Relaxed structures: In0.0625Ga0.9375P/In0.375Ga0.625P on In0.125Ga0.875P(001)

Each layer is strained to the substrate's lattice, and an alloy is one quasirandom cell.

A superlattice of the two layers (Ga37In11P48), relaxed in r2SCAN:
96
Lattice="7.7655 0 0 0 7.7655 0 0 0 33.45" pbc="T T T"
In 0 7.713 0.639
Ga 0 3.933 0.653
Ga 3.883 3.921 0.696
Ga 3.883 7.716 0.674
P 1.932 3.916 2.032
P 5.833 3.916 2.032
P 2.026 7.739 2.102
P 5.74 7.739 2.102
Ga 1.953 1.959 3.38
Ga 5.812 1.959 3.38
Ga 1.954 5.812 3.435
Ga 5.811 5.812 3.435
P 0 1.943 4.726
P 3.883 1.955 4.743
P 0 5.827 4.763
P 3.883 5.814 4.782
Ga 0 0.01 6.099
Ga 3.883 0.01 6.1
Ga 0 3.877 6.097
Ga 3.883 3.876 6.097
P 1.955 3.88 7.433
P 5.811 3.88 7.433
P 1.941 0.005 7.453
P 5.825 0.005 7.453
Ga 1.957 1.955 8.788
Ga 5.809 1.955 8.788
Ga 1.957 5.811 8.788
Ga 5.809 5.811 8.788
P 0 2.029 10.088
P 0 5.736 10.098
P 3.883 1.933 10.16
P 3.883 5.834 10.17
In 0 0.006 11.548
Ga 3.883 0.008 11.544
Ga 0 3.874 11.525
Ga 3.883 3.875 11.499
P 1.961 3.87 12.867
P 5.805 3.87 12.867
P 2.039 0.014 12.991
P 5.727 0.014 12.991
Ga 1.976 5.79 14.243
Ga 5.789 5.79 14.243
Ga 1.977 1.978 14.297
Ga 5.789 1.978 14.297
P 0 5.745 15.515
P 0 2.029 15.595
P 3.883 5.799 15.626
P 3.883 1.958 15.708
Ga 0 3.926 16.982
Ga 3.883 3.918 17.028
In 0 7.733 17.036
Ga 3.883 7.721 17.003
P 1.933 3.977 18.347
P 5.832 3.977 18.347
P 2.059 7.667 18.463
P 5.707 7.667 18.463
In 1.981 1.977 19.858
In 5.784 1.977 19.858
Ga 1.975 5.784 19.854
Ga 5.791 5.784 19.854
P 0 5.816 21.154
P 0 1.931 21.343
P 3.883 5.708 21.276
P 3.883 2.045 21.466
In 0 3.922 22.819
Ga 3.883 3.919 22.827
In 0 7.709 22.82
In 3.883 7.716 22.818
P 2.045 3.901 24.285
P 5.72 3.901 24.285
P 1.942 7.755 24.398
P 5.824 7.755 24.398
Ga 1.974 1.976 25.676
Ga 5.791 1.976 25.676
Ga 1.974 5.796 25.675
Ga 5.792 5.796 25.675
P 0 5.717 26.943
P 0 2.054 26.984
P 3.883 5.829 27.049
P 3.883 1.936 27.092
Ga 0 3.916 28.42
Ga 3.883 3.912 28.401
In 0 7.743 28.408
Ga 3.883 7.733 28.441
P 1.959 3.97 29.751
P 5.806 3.97 29.751
P 2.032 7.675 29.872
P 5.734 7.675 29.872
In 1.985 1.98 31.273
In 5.78 1.98 31.273
Ga 1.979 5.783 31.253
Ga 5.787 5.783 31.253
P 0 5.723 32.557
P 3.883 5.797 32.69
P 0 2.045 32.759
P 3.883 1.948 32.893
